Relaxed surfaces of TiNF (Pmmn)

Miller indices refer to the conventional cell with roughly a = 3.1 Å, b = 4.0 Å, c = 7.9 Å. A slab's termination, or an adsorbate's site, needn't be the most stable one. Unless it was free, the lattice is the bulk crystal's, which may come from another functional.

A (001) slab (8 F, 8 N and 8 Ti atoms), relaxed in r2SCAN+rVV10 with the first 10 atoms held:
24
Lattice="3.0515 0 0 0 3.9405 0 0 0 36.4026" pbc="T T F"
Ti 0.763 0.985 14.487
N 0.763 2.955 14.824
N 2.289 0.985 15.778
Ti 2.289 2.955 16.115
F 0.763 2.955 17.452
F 2.289 0.985 18.951
Ti 0.763 0.985 20.288
N 0.763 2.955 20.625
N 2.289 0.985 21.578
Ti 2.289 2.955 21.915
F 2.289 0.985 7.478
Ti 0.763 0.985 8.8
N 0.763 2.955 9.136
N 2.289 0.985 10.085
Ti 2.289 2.955 10.423
F 0.763 2.955 11.749
F 2.289 0.985 13.161
F 0.763 2.955 23.241
F 2.289 0.985 24.654
Ti 0.763 0.985 25.979
N 0.763 2.955 26.317
N 2.289 0.985 27.266
Ti 2.289 2.955 27.603
F 0.763 2.955 28.925
